Relaxed structures from a DFT study of Cl substituting for Ni at the Σ5 (210)[001] symmetric tilt grain boundary in CsCl-type NiAl

They can include metastable forms and reference structures, such as a clean host or a free molecule. Learned potentials proposed many of the starting structures, and made any amorphous part.

A periodic cell (Al88ClNi87), relaxed in r2SCAN with the first 24 atoms held:
176
Lattice="5.7275 6.4036 0 -5.7275 6.4036 0 0 0 28.8485" pbc="T T T"
Al -2.148 4.396 0.746
Al 0.716 4.396 0.746
Al 3.58 4.396 0.746
Al 0.716 10.8 0.746
Ni -3.58 6.177 1.605
Ni -0.716 6.177 1.605
Ni 2.148 6.177 1.605
Ni 5.012 6.177 1.605
Al 0.716 1.721 1.888
Al -2.148 8.125 1.888
Al 0.716 8.125 1.888
Al 3.58 8.125 1.888
Ni -2.148 4.043 27.233
Ni 0.716 4.044 27.233
Ni 3.58 4.043 27.233
Ni 0.716 10.447 27.233
Al -0.716 2.226 28.099
Al -3.58 8.63 28.099
Al -0.716 8.63 28.099
Al 2.148 8.63 28.099
Ni -5.012 6.721 28.502
Ni -2.148 6.721 28.502
Ni 0.716 6.721 28.502
Ni 3.58 6.721 28.502
Ni -0.715 3.617 2.627
Ni 2.148 3.618 2.629
Ni -0.715 10.02 2.631
Ni 2.149 10.022 2.629
Al -2.148 5.544 3.381
Al 0.717 5.544 3.381
Al 3.581 5.543 3.381
Al 0.716 11.947 3.381
Ni -0.716 1.123 3.914
Ni -3.582 7.526 3.913
Ni -0.716 7.523 3.91
Ni 2.151 7.526 3.913
Al -2.145 3.002 4.563
Al 0.713 3.001 4.562
Al -2.148 9.402 4.562
Al 0.716 9.402 4.562
Ni -3.581 4.894 5.25
Ni -0.715 4.908 5.254
Ni 2.149 4.894 5.25
Ni -0.716 11.296 5.254
Al -2.149 6.844 5.849
Al 0.716 6.844 5.849
Al -5.013 6.837 5.854
Al 3.58 6.837 5.854
Ni -0.716 2.34 6.462
Ni -3.584 8.748 6.459
Ni 2.151 8.748 6.46
Ni -0.716 8.753 6.46
Al -2.145 4.276 7.147
Al 0.712 4.276 7.147
Al 3.581 4.275 7.157
Al 0.713 10.679 7.158
Ni -3.573 6.217 7.774
Ni -0.717 6.227 7.785
Ni 2.14 6.217 7.774
Ni 5.01 6.208 7.789
Al 0.719 1.727 8.402
Al -2.154 8.147 8.392
Al 0.72 8.146 8.394
Al 3.575 8.131 8.402
Ni -0.717 3.641 9.057
Ni 2.136 3.665 9.051
Ni -0.718 10.077 9.103
Ni 2.157 10.067 9.052
Al -4.991 5.586 9.695
Al -2.143 5.564 9.698
Al 0.708 5.564 9.698
Al 3.556 5.586 9.697
Ni -0.717 1.095 10.338
Ni -3.562 7.506 10.34
Ni -0.72 7.501 10.283
Ni 2.128 7.506 10.341
Al -2.137 3.017 10.938
Al 0.702 3.018 10.938
Al -2.157 9.428 10.955
Al 0.721 9.426 10.955
Ni -3.577 4.882 11.646
Ni 2.141 4.883 11.649
Ni -0.717 11.415 11.57
Ni -0.718 4.901 11.674
Al -2.124 6.846 12.2
Al 0.685 6.848 12.198
Al 3.561 6.85 12.271
Al -4.994 6.85 12.267
Ni -0.718 2.352 12.809
Ni 2.055 2.365 12.797
Ni 2.236 8.768 12.797
Cl -0.727 9.13 13.582
Al -2.137 4.164 13.675
Al 0.702 4.164 13.678
Al 3.398 4.445 13.67
Al 0.893 10.835 13.663
Ni 5.018 6.141 14.034
Ni -3.403 6.248 14.034
Ni 1.957 6.254 14.032
Ni -0.719 6.012 14.106
Al -0.722 1.968 15.191
Al -3.607 8.391 15.211
Al 2.162 8.392 15.211
Al -0.719 8.197 15.554
Ni -5.008 6.52 16.009
Ni 3.566 6.514 16.001
Ni -2.197 6.516 16.097
Ni 0.754 6.512 16.097
Al -3.594 4.588 16.37
Al -0.722 4.608 16.377
Al 2.151 4.584 16.371
Al -0.719 11.017 16.422
Ni -2.137 2.708 17.106
Ni 0.691 2.708 17.107
Ni -2.186 9.12 17.162
Ni 0.746 9.121 17.161
Al 2.174 7.19 17.85
Al 5.005 7.174 17.813
Al -0.72 7.146 17.92
Al -3.614 7.192 17.852
Ni -2.165 5.219 18.401
Ni 0.726 5.218 18.4
Ni 3.574 5.219 18.401
Ni 0.715 11.624 18.403
Al -0.721 3.345 19.044
Al 2.128 3.341 19.063
Al -0.719 9.746 19.064
Al 2.16 9.745 19.063
Ni 0.694 1.439 19.72
Ni 3.592 7.841 19.72
Ni -2.165 7.856 19.73
Ni 0.727 7.856 19.73
Al -3.585 5.915 20.34
Al -0.718 5.912 20.348
Al 2.147 5.915 20.339
Al 5.009 5.908 20.335
Ni -2.146 4.012 20.953
Ni 0.709 4.011 20.953
Ni 3.574 4.007 20.959
Ni 0.717 10.411 20.959
Al -0.719 2.081 21.629
Al -3.591 8.484 21.629
Al -0.718 8.485 21.628
Al 2.154 8.484 21.63
Ni -5.016 6.549 22.268
Ni 3.58 6.549 22.268
Ni -2.153 6.556 22.267
Ni 0.718 6.556 22.268
Al -3.579 4.638 22.886
Al -0.718 4.64 22.887
Al 2.144 4.638 22.886
Al -0.717 11.039 22.887
Ni -2.147 2.707 23.54
Ni 0.713 2.707 23.54
Ni -2.151 9.109 23.537
Ni 0.717 9.11 23.537
Al -0.717 0.808 24.184
Al -3.583 7.213 24.183
Al -0.717 7.213 24.182
Al 2.149 7.213 24.184
Ni -2.149 5.306 24.812
Ni 0.715 5.306 24.812
Ni 3.578 5.303 24.812
Ni 0.715 11.706 24.812
Al -0.716 3.379 25.409
Al 2.147 3.377 25.408
Al -0.716 9.78 25.407
Al 2.148 9.781 25.408
Ni 0.715 1.496 26.116
Ni -2.149 7.899 26.114
Ni 0.716 7.899 26.114
Ni 3.581 7.9 26.116
Al -3.58 5.96 26.738
Al -0.716 5.96 26.738
Al 2.148 5.96 26.738
Al 5.012 5.959 26.738

A periodic cell (Al88ClNi87), relaxed in r2SCAN with the first 24 atoms held:
176
Lattice="5.7275 6.4036 0 -5.7275 6.4036 0 0 0 28.8485" pbc="T T T"
Al -2.148 4.396 0.746
Al 0.716 4.396 0.746
Al 3.58 4.396 0.746
Al 0.716 10.8 0.746
Ni -3.58 6.177 1.605
Ni -0.716 6.177 1.605
Ni 2.148 6.177 1.605
Ni 5.012 6.177 1.605
Al 0.716 1.721 1.888
Al -2.148 8.125 1.888
Al 0.716 8.125 1.888
Al 3.58 8.125 1.888
Ni -2.148 4.043 27.233
Ni 0.716 4.044 27.233
Ni 3.58 4.043 27.233
Ni 0.716 10.447 27.233
Al -0.716 2.226 28.099
Al -3.58 8.63 28.099
Al -0.716 8.63 28.099
Al 2.148 8.63 28.099
Ni -5.012 6.721 28.502
Ni -2.148 6.721 28.502
Ni 0.716 6.721 28.502
Ni 3.58 6.721 28.502
Ni -0.716 3.61 2.631
Ni 2.149 3.611 2.631
Ni -0.715 10.012 2.63
Ni 2.147 10.015 2.632
Al -2.149 5.53 3.378
Al 0.717 5.529 3.378
Al 3.581 5.528 3.379
Al 0.714 11.931 3.379
Ni -0.717 1.104 3.914
Ni -3.581 7.507 3.912
Ni -0.716 7.506 3.918
Ni 2.147 7.507 3.913
Al -2.149 2.975 4.561
Al 0.716 2.975 4.561
Al -2.149 9.377 4.564
Al 0.715 9.377 4.564
Ni -3.582 4.867 5.246
Ni -0.717 4.868 5.242
Ni 2.148 4.867 5.246
Ni -0.717 11.267 5.247
Al -5.016 6.804 5.848
Al -2.15 6.806 5.849
Al 0.715 6.806 5.85
Al 3.581 6.804 5.849
Ni -0.718 2.307 6.461
Ni -3.586 8.702 6.461
Ni -0.717 8.709 6.478
Ni 2.151 8.702 6.461
Al -2.15 4.232 7.14
Al 0.714 4.231 7.14
Al 3.575 4.227 7.142
Al 0.716 10.63 7.142
Ni -3.585 6.16 7.773
Ni -0.718 6.164 7.77
Ni 2.147 6.16 7.773
Ni 5.009 6.156 7.773
Al 0.704 1.673 8.4
Al -2.159 8.073 8.4
Al 0.722 8.073 8.401
Al 3.586 8.077 8.4
Ni -0.719 3.615 9.041
Ni 2.138 3.604 9.046
Ni -0.72 9.983 9.046
Ni 2.151 10.009 9.045
Al -2.152 5.519 9.697
Al 0.714 5.518 9.697
Al 3.574 5.496 9.686
Al 0.714 11.9 9.686
Ni -3.606 7.422 10.319
Ni -0.719 7.434 10.332
Ni 2.167 7.422 10.318
Ni -0.721 0.999 10.356
Al -2.145 2.961 10.918
Al 0.704 2.961 10.918
Al -2.18 9.328 10.936
Al 0.741 9.329 10.935
Ni -0.72 4.856 11.639
Ni -0.721 11.191 11.565
Ni -3.58 4.856 11.651
Ni 2.141 4.854 11.652
Al -2.14 6.802 12.249
Al 0.701 6.801 12.248
Al -5.035 6.734 12.251
Al 3.593 6.734 12.251
Ni -0.722 2.327 12.761
Ni -3.684 8.626 12.772
Ni 2.241 8.627 12.772
Ni -0.718 8.755 12.809
Al 3.449 4.04 13.525
Al 0.839 10.445 13.524
Al -2.124 4.134 13.626
Al 0.683 4.132 13.626
Ni -3.498 6.041 14.048
Ni 2.057 6.04 14.049
Ni -0.719 6.075 14.059
Cl 5.01 5.835 14.68
Al -0.72 2.155 15.198
Al -3.563 8.423 15.153
Al -0.72 8.44 15.181
Al 2.124 8.421 15.153
Ni -2.13 6.647 16.035
Ni 0.691 6.647 16.036
Ni -4.888 6.674 16.083
Ni 3.449 6.673 16.082
Al -3.54 4.665 16.307
Al -0.719 4.696 16.331
Al 2.102 4.665 16.309
Al -0.718 11.054 16.671
Ni -2.157 2.764 17.079
Ni 0.716 2.764 17.08
Ni -2.163 9.202 17.082
Ni 0.724 9.2 17.081
Al -0.719 0.856 17.839
Al -0.719 7.281 17.842
Al -3.534 7.278 17.862
Al 2.097 7.277 17.862
Ni -2.126 5.278 18.365
Ni 0.688 5.278 18.367
Ni 3.505 5.313 18.399
Ni 0.785 11.717 18.4
Al -0.719 3.393 19.023
Al 2.133 3.409 19.031
Al 2.157 9.813 19.032
Al -0.718 9.823 19.069
Ni 0.72 1.502 19.71
Ni -2.134 7.937 19.736
Ni 0.698 7.936 19.736
Ni 3.57 7.905 19.71
Al -3.557 5.977 20.334
Al -0.718 5.973 20.319
Al 2.121 5.977 20.334
Al 5.01 5.971 20.318
Ni -2.139 4.058 20.939
Ni 0.704 4.058 20.938
Ni 3.565 4.074 20.943
Ni 0.727 10.477 20.944
Al -0.718 2.121 21.614
Al -3.585 8.535 21.622
Al -0.717 8.545 21.636
Al 2.15 8.535 21.622
Ni -5.009 6.59 22.254
Ni -2.141 6.598 22.263
Ni 0.707 6.597 22.264
Ni 3.575 6.59 22.255
Al -3.574 4.676 22.879
Al -0.717 4.673 22.878
Al 2.14 4.676 22.879
Al -0.717 11.081 22.877
Ni -2.145 2.735 23.532
Ni 0.712 2.736 23.532
Ni -2.154 9.145 23.536
Ni 0.72 9.145 23.537
Al -0.716 0.832 24.175
Al -3.582 7.239 24.177
Al -0.716 7.243 24.183
Al 2.148 7.238 24.178
Ni -2.146 5.328 24.81
Ni 0.713 5.328 24.809
Ni 3.578 5.324 24.807
Ni 0.717 11.727 24.808
Al -0.716 3.394 25.404
Al 2.145 3.395 25.405
Al -0.716 9.799 25.405
Al 2.151 9.799 25.405
Ni 0.714 1.506 26.113
Ni -2.15 7.912 26.113
Ni 0.718 7.912 26.113
Ni 3.581 7.91 26.113
Al -3.58 5.967 26.736
Al -0.716 5.968 26.736
Al 2.148 5.967 26.735
Al 5.012 5.966 26.734

A periodic cell (Al88ClNi87), relaxed in r2SCAN with the first 24 atoms held:
176
Lattice="5.7275 6.4036 0 -5.7275 6.4036 0 0 0 28.8485" pbc="T T T"
Al -2.148 4.396 0.746
Al 0.716 4.396 0.746
Al 3.58 4.396 0.746
Al 0.716 10.8 0.746
Ni -3.58 6.177 1.605
Ni -0.716 6.177 1.605
Ni 2.148 6.177 1.605
Ni 5.012 6.177 1.605
Al 0.716 1.721 1.888
Al -2.148 8.125 1.888
Al 0.716 8.125 1.888
Al 3.58 8.125 1.888
Ni -2.148 4.043 27.233
Ni 0.716 4.044 27.233
Ni 3.58 4.043 27.233
Ni 0.716 10.447 27.233
Al -0.716 2.226 28.099
Al -3.58 8.63 28.099
Al -0.716 8.63 28.099
Al 2.148 8.63 28.099
Ni -5.012 6.721 28.502
Ni -2.148 6.721 28.502
Ni 0.716 6.721 28.502
Ni 3.58 6.721 28.502
Ni -0.718 3.615 2.63
Ni 2.146 3.615 2.635
Ni -0.713 10.019 2.634
Ni 2.15 10.018 2.629
Al -2.148 5.543 3.379
Al 0.714 5.54 3.381
Al 3.58 5.537 3.382
Al 0.718 11.944 3.381
Ni -0.719 1.114 3.914
Ni -3.582 7.524 3.915
Ni -0.714 7.524 3.915
Ni 2.15 7.518 3.914
Al -2.148 2.992 4.567
Al 0.706 2.993 4.567
Al -2.148 9.398 4.567
Al 0.725 9.397 4.566
Ni -3.571 4.896 5.249
Ni -0.726 4.897 5.249
Ni 2.138 4.887 5.249
Ni -0.707 11.291 5.249
Al -5.011 6.833 5.856
Al -2.149 6.843 5.853
Al 0.713 6.833 5.856
Al 3.579 6.824 5.858
Ni -0.728 2.324 6.473
Ni -3.593 8.747 6.466
Ni -0.705 8.747 6.466
Ni 2.157 8.727 6.474
Al 0.688 4.269 7.147
Al 3.578 4.272 7.141
Al 0.741 10.673 7.147
Al -2.149 4.266 7.155
Ni -3.569 6.22 7.791
Ni -0.731 6.22 7.791
Ni 2.136 6.194 7.784
Ni 5.02 6.194 7.784
Al 0.703 1.719 8.411
Al -2.15 8.145 8.387
Al 0.724 8.123 8.411
Al 3.578 8.103 8.433
Ni 2.111 3.678 9.025
Ni -0.685 10.081 9.026
Ni -0.752 3.639 9.081
Ni 2.179 10.043 9.081
Al -4.977 5.565 9.703
Al -2.151 5.557 9.73
Al 0.676 5.565 9.703
Al 3.577 5.575 9.698
Ni -3.559 7.496 10.32
Ni -0.743 7.496 10.319
Ni -0.698 1.042 10.382
Ni 2.124 7.445 10.382
Al -2.152 9.468 10.837
Al 0.691 3.003 10.916
Al 0.735 9.408 10.916
Al -2.151 2.936 11.009
Ni 2.1 4.939 11.605
Ni -0.675 11.342 11.606
Ni -3.55 4.849 11.676
Ni -0.753 4.848 11.677
Al -4.935 6.808 12.284
Al -2.151 6.839 12.311
Al 0.632 6.808 12.284
Al 3.576 6.834 12.331
Ni -3.526 8.831 12.641
Ni -0.777 8.832 12.64
Ni -0.614 2.278 12.853
Ni 2.038 8.682 12.853
Al 3.576 4.275 13.493
Al -2.151 4.027 13.643
Al 0.739 4.15 13.626
Al 0.686 10.555 13.626
Ni -3.53 5.937 14.091
Ni -0.77 5.936 14.091
Ni 2.073 6.079 14.09
Ni 5.079 6.078 14.09
Al -4.019 8.218 14.787
Al -0.28 8.216 14.783
Al -0.827 1.935 15.245
Al 2.252 8.34 15.244
Ni -2.152 6.562 16.039
Cl -2.148 9.016 15.954
Ni 3.575 6.453 16.064
Ni -4.972 6.603 16.093
Ni 0.669 6.603 16.094
Al -3.556 4.638 16.337
Al -0.747 4.638 16.337
Al 2.031 4.676 16.395
Al -0.608 11.08 16.397
Ni -2.151 2.736 17.127
Ni 0.587 2.74 17.104
Ni 0.837 9.143 17.104
Al -3.604 7.21 17.874
Al -0.699 7.21 17.875
Al 2.154 7.202 17.854
Al 4.999 7.203 17.854
Ni 0.714 5.221 18.395
Ni -2.151 5.282 18.384
Ni 3.577 5.279 18.422
Ni 0.712 11.624 18.394
Al 2.157 3.35 18.992
Al -0.73 9.754 18.993
Al -0.735 3.37 19.057
Al 2.162 9.774 19.056
Ni 0.722 1.478 19.724
Ni -2.151 7.859 19.732
Ni 0.705 7.881 19.725
Ni 3.577 7.851 19.722
Al -3.585 5.925 20.34
Al -0.715 5.925 20.34
Al 2.135 5.933 20.338
Al 5.02 5.933 20.338
Ni 0.722 4.024 20.936
Ni 3.578 4.019 20.904
Ni 0.706 10.427 20.935
Ni -2.15 4.022 20.958
Al -0.717 2.1 21.626
Al -3.582 8.506 21.625
Al -0.717 8.506 21.625
Al 2.146 8.503 21.626
Ni -5.015 6.572 22.265
Ni -2.149 6.579 22.254
Ni 0.717 6.572 22.265
Ni 3.578 6.568 22.257
Al 2.151 4.649 22.872
Al -3.585 4.653 22.879
Al -0.713 4.653 22.879
Al -0.721 11.052 22.871
Ni -2.148 2.724 23.54
Ni 0.716 2.719 23.535
Ni -2.148 9.121 23.534
Ni 0.715 9.123 23.534
Al -0.718 0.819 24.179
Al -3.581 7.223 24.18
Al -0.715 7.223 24.181
Al 2.149 7.223 24.179
Ni -2.148 5.316 24.804
Ni 0.719 5.31 24.807
Ni 3.579 5.31 24.803
Ni 0.713 11.714 24.808
Al -0.715 3.386 25.406
Al 2.149 3.384 25.405
Al -0.717 9.787 25.405
Al 2.147 9.79 25.406
Ni 0.716 1.5 26.113
Ni -2.148 7.9 26.115
Ni 0.716 7.904 26.114
Ni 3.58 7.906 26.113
Al -3.58 5.962 26.735
Al -0.715 5.962 26.735
Al 2.148 5.963 26.734
Al 5.011 5.963 26.734

A periodic cell (Al88ClNi87), relaxed in r2SCAN with the first 24 atoms held:
176
Lattice="5.7275 6.4036 0 -5.7275 6.4036 0 0 0 28.8485" pbc="T T T"
Al -2.148 4.396 0.746
Al 0.716 4.396 0.746
Al 3.58 4.396 0.746
Al 0.716 10.8 0.746
Ni -3.58 6.177 1.605
Ni -0.716 6.177 1.605
Ni 2.148 6.177 1.605
Ni 5.012 6.177 1.605
Al 0.716 1.721 1.888
Al -2.148 8.125 1.888
Al 0.716 8.125 1.888
Al 3.58 8.125 1.888
Ni -2.148 4.043 27.233
Ni 0.716 4.044 27.233
Ni 3.58 4.043 27.233
Ni 0.716 10.447 27.233
Al -0.716 2.226 28.099
Al -3.58 8.63 28.099
Al -0.716 8.63 28.099
Al 2.148 8.63 28.099
Ni -5.012 6.721 28.502
Ni -2.148 6.721 28.502
Ni 0.716 6.721 28.502
Ni 3.58 6.721 28.502
Ni -0.714 3.611 2.633
Ni 2.149 3.611 2.632
Ni -0.717 10.014 2.632
Ni 2.147 10.014 2.632
Al -2.148 5.529 3.382
Al 0.717 5.53 3.381
Al 3.58 5.531 3.381
Al 0.715 11.933 3.381
Ni -0.715 1.105 3.917
Ni -3.578 7.506 3.916
Ni -0.718 7.506 3.917
Ni 2.145 7.509 3.917
Al -2.149 2.977 4.563
Al 0.72 2.976 4.565
Al -2.148 9.38 4.566
Al 0.711 9.38 4.564
Ni -3.583 4.867 5.252
Ni -0.714 4.867 5.251
Ni 2.151 4.87 5.253
Ni -0.72 11.275 5.252
Al -5.012 6.806 5.856
Al -2.149 6.803 5.859
Al 0.713 6.806 5.856
Al 3.578 6.809 5.854
Ni -0.713 2.308 6.46
Ni -3.577 8.706 6.469
Ni -0.721 8.707 6.469
Ni 2.142 8.712 6.46
Al -2.15 4.234 7.148
Al 0.72 4.231 7.151
Al 3.578 4.229 7.154
Al 0.708 10.635 7.151
Ni -3.586 6.157 7.789
Ni -0.714 6.157 7.79
Ni 2.149 6.165 7.783
Ni 5.006 6.166 7.783
Al 0.713 1.679 8.402
Al -2.151 8.073 8.411
Al 0.713 8.082 8.402
Al 3.577 8.091 8.389
Ni -0.716 3.613 9.053
Ni 2.148 3.597 9.067
Ni -0.722 10.001 9.066
Ni 2.141 10.017 9.053
Al -2.151 5.516 9.714
Al 0.724 5.509 9.709
Al 3.577 5.507 9.706
Al 0.701 11.913 9.709
Ni -0.74 1.045 10.312
Ni -3.596 7.427 10.336
Ni -0.707 7.426 10.337
Ni 2.164 7.448 10.313
Al -2.152 2.972 10.935
Al 0.709 2.955 10.945
Al 0.715 9.358 10.945
Al -2.152 9.326 10.959
Ni 2.17 4.811 11.653
Ni -3.594 4.862 11.666
Ni -0.711 4.862 11.666
Ni -0.746 11.214 11.653
Al -5.077 6.775 12.211
Al 0.772 6.775 12.213
Al -2.153 6.768 12.268
Al 3.576 6.773 12.251
Ni -0.734 2.293 12.777
Ni -3.603 8.66 12.806
Ni -0.702 8.66 12.806
Ni 2.156 8.697 12.777
Al -2.152 4.123 13.573
Al 0.732 4.108 13.606
Al 3.576 4.079 13.649
Al 0.69 10.511 13.607
Ni 2.186 6.035 14.071
Ni 4.964 6.035 14.071
Ni -3.838 6.083 14.068
Ni -0.468 6.082 14.072
Al -0.746 2.023 15.153
Al 2.171 8.429 15.153
Al -3.697 8.522 15.183
Al -0.605 8.521 15.184
Cl -2.155 6.499 15.306
Ni -5.139 6.664 16.084
Ni 0.837 6.664 16.083
Ni 3.576 6.673 16.056
Al 2.18 4.699 16.332
Al -0.753 11.102 16.333
Al -3.713 4.651 16.365
Al -0.588 4.651 16.362
Ni -2.15 2.912 16.998
Ni 0.761 2.748 17.11
Ni -2.152 9.234 17.097
Ni 0.663 9.151 17.11
Al -3.591 7.249 17.811
Al -0.71 7.249 17.811
Al -0.756 0.911 17.867
Al 2.181 7.316 17.866
Ni -2.15 5.283 18.387
Ni 0.714 5.305 18.351
Ni 3.575 5.316 18.378
Ni 0.713 11.709 18.351
Al -0.72 3.418 19.026
Al 2.147 3.425 19.033
Al -0.721 9.829 19.033
Al 2.146 9.822 19.025
Ni -2.15 7.894 19.639
Ni 0.712 1.53 19.712
Ni 0.714 7.934 19.712
Ni 3.577 7.924 19.757
Al -3.584 5.978 20.312
Al -0.716 5.978 20.313
Al 2.142 5.984 20.322
Al 5.013 5.984 20.321
Ni -2.149 4.063 20.945
Ni 0.713 4.08 20.931
Ni 3.577 4.075 20.929
Ni 0.715 10.484 20.93
Al -0.708 2.139 21.625
Al -3.57 8.536 21.598
Al -0.729 8.536 21.597
Al 2.136 8.542 21.624
Ni -2.149 6.592 22.244
Ni -5.008 6.602 22.252
Ni 0.71 6.602 22.252
Ni 3.579 6.604 22.263
Al -3.585 4.681 22.876
Al -0.713 4.681 22.876
Al 2.146 4.68 22.87
Al -0.717 11.083 22.87
Ni -2.149 2.749 23.526
Ni 0.726 2.738 23.527
Ni -2.149 9.147 23.518
Ni 0.704 9.142 23.527
Al -0.713 0.841 24.175
Al -3.576 7.24 24.171
Al -0.721 7.24 24.172
Al 2.144 7.245 24.175
Ni -2.148 5.324 24.807
Ni 0.716 5.329 24.806
Ni 3.579 5.334 24.802
Ni 0.715 11.731 24.805
Al -0.713 3.397 25.401
Al 2.149 3.398 25.4
Al -0.718 9.801 25.4
Al 2.144 9.8 25.401
Ni 0.718 1.509 26.112
Ni -2.149 7.911 26.109
Ni 0.713 7.912 26.112
Ni 3.58 7.912 26.107
Al -3.58 5.967 26.733
Al -0.716 5.968 26.733
Al 2.147 5.969 26.733
Al 5.012 5.969 26.733

A periodic cell (Al88ClNi87), relaxed in r2SCAN with the first 24 atoms held:
176
Lattice="5.7275 6.4036 0 -5.7275 6.4036 0 0 0 28.8485" pbc="T T T"
Al -2.148 4.396 0.746
Al 0.716 4.396 0.746
Al 3.58 4.396 0.746
Al 0.716 10.8 0.746
Ni -3.58 6.177 1.605
Ni -0.716 6.177 1.605
Ni 2.148 6.177 1.605
Ni 5.012 6.177 1.605
Al 0.716 1.721 1.888
Al -2.148 8.125 1.888
Al 0.716 8.125 1.888
Al 3.58 8.125 1.888
Ni -2.148 4.043 27.233
Ni 0.716 4.044 27.233
Ni 3.58 4.043 27.233
Ni 0.716 10.447 27.233
Al -0.716 2.226 28.099
Al -3.58 8.63 28.099
Al -0.716 8.63 28.099
Al 2.148 8.63 28.099
Ni -5.012 6.721 28.502
Ni -2.148 6.721 28.502
Ni 0.716 6.721 28.502
Ni 3.58 6.721 28.502
Ni -0.716 3.616 2.634
Ni 2.147 3.617 2.637
Ni -0.716 10.017 2.63
Ni 2.149 10.021 2.638
Al -2.144 5.545 3.384
Al 0.712 5.545 3.384
Al 3.579 5.542 3.384
Al 0.717 11.946 3.384
Ni -0.717 1.116 3.92
Ni -3.58 7.522 3.917
Ni -0.716 7.536 3.928
Ni 2.147 7.523 3.917
Al -2.145 2.995 4.573
Al 0.713 2.995 4.572
Al -2.15 9.405 4.573
Al 0.717 9.405 4.573
Ni -3.571 4.898 5.252
Ni -0.717 4.894 5.259
Ni 2.138 4.896 5.252
Ni -0.717 11.309 5.254
Al -5.013 6.84 5.864
Al -2.143 6.844 5.861
Al 0.709 6.843 5.861
Al 3.579 6.84 5.864
Ni -0.717 2.337 6.485
Ni -3.587 8.748 6.477
Ni 2.153 8.747 6.476
Ni -0.717 8.767 6.502
Al 3.564 4.281 7.146
Al 0.728 10.685 7.146
Al -2.146 4.272 7.169
Al 0.712 4.272 7.169
Ni -3.572 6.215 7.772
Ni -0.718 6.199 7.803
Ni 2.136 6.215 7.772
Ni 5.01 6.214 7.82
Al 0.724 1.742 8.424
Al -2.162 8.118 8.418
Al 0.726 8.118 8.418
Al 3.568 8.145 8.424
Ni -0.719 10.043 9.006
Ni -0.718 3.662 9.107
Ni 2.159 3.686 9.098
Ni 2.131 10.088 9.097
Al -2.139 5.581 9.727
Al 0.702 5.582 9.727
Al 3.572 5.583 9.701
Al 0.719 11.986 9.7
Ni -0.717 1.164 10.333
Ni -3.617 7.439 10.377
Ni 2.18 7.44 10.377
Ni -0.719 7.517 10.369
Al -2.171 9.386 10.911
Al 0.734 9.385 10.911
Al -2.17 3.014 10.985
Al 0.733 3.014 10.986
Ni -3.48 4.93 11.665
Ni -0.719 4.886 11.691
Ni 2.043 4.931 11.664
Cl -0.718 11.353 12.144
Al -2.119 6.859 12.316
Al 0.68 6.858 12.316
Al -4.889 6.982 12.387
Al 3.452 6.98 12.388
Ni -0.72 2.329 12.803
Ni -0.719 8.763 12.834
Ni -3.444 8.871 12.832
Ni 2.007 8.869 12.832
Al -2.137 4.122 13.683
Al 0.699 4.123 13.682
Al 3.487 4.104 14.087
Ni -3.513 6.038 14.089
Ni -0.72 6.021 14.102
Ni 2.074 6.038 14.089
Ni 5.012 6.078 14.077
Al 0.803 10.505 14.086
Al -0.72 1.931 15.186
Al -3.613 8.321 15.186
Al -0.721 8.348 15.186
Al 2.173 8.319 15.186
Ni -5.003 6.517 16.032
Ni 3.567 6.515 16.03
Ni -2.128 6.573 16.06
Ni 0.687 6.572 16.059
Al -3.518 4.628 16.417
Al -0.72 4.611 16.352
Al 2.079 4.629 16.418
Al -0.718 11.026 16.429
Ni -2.127 2.695 17.09
Ni 0.686 2.695 17.09
Ni -2.177 9.148 17.056
Ni 0.737 9.148 17.055
Al -3.581 7.209 17.828
Al -0.719 7.238 17.843
Al 2.143 7.208 17.826
Al 5.008 7.182 17.825
Ni 3.556 5.238 18.39
Ni -2.125 5.252 18.397
Ni 0.687 5.252 18.396
Ni 0.735 11.642 18.39
Al -0.719 3.35 19.031
Al 2.131 3.356 19.022
Al -0.718 9.765 19.016
Al 2.158 9.759 19.022
Ni 0.712 1.453 19.703
Ni -2.152 7.877 19.713
Ni 0.716 7.876 19.713
Ni 3.578 7.856 19.702
Al -3.575 5.933 20.325
Al -0.718 5.94 20.334
Al 2.139 5.932 20.325
Al 5.01 5.925 20.32
Ni -2.147 4.026 20.933
Ni 0.711 4.026 20.933
Ni 3.574 4.022 20.923
Ni 0.719 10.425 20.923
Al -0.718 2.095 21.611
Al -3.585 8.5 21.612
Al -0.717 8.504 21.614
Al 2.15 8.5 21.613
Ni -5.014 6.566 22.25
Ni 3.579 6.565 22.25
Ni -2.15 6.57 22.261
Ni 0.716 6.569 22.261
Al -3.582 4.649 22.871
Al 2.147 4.649 22.87
Al -0.717 4.65 22.873
Al -0.717 11.051 22.867
Ni -2.148 2.719 23.526
Ni 0.714 2.719 23.525
Ni -2.15 9.12 23.526
Ni 0.716 9.12 23.527
Al -0.716 0.817 24.172
Al -3.584 7.222 24.174
Al -0.717 7.222 24.177
Al 2.15 7.222 24.175
Ni -2.15 5.312 24.804
Ni 0.717 5.312 24.804
Ni 3.58 5.309 24.801
Ni 0.714 11.712 24.802
Al -0.716 3.384 25.401
Al 2.147 3.383 25.401
Al -0.716 9.787 25.401
Al 2.148 9.787 25.401
Ni 0.714 1.5 26.111
Ni -2.149 7.903 26.111
Ni 0.717 7.903 26.112
Ni 3.581 7.904 26.111
Al -3.581 5.963 26.733
Al -0.716 5.962 26.733
Al 2.149 5.963 26.733
Al 5.012 5.962 26.732
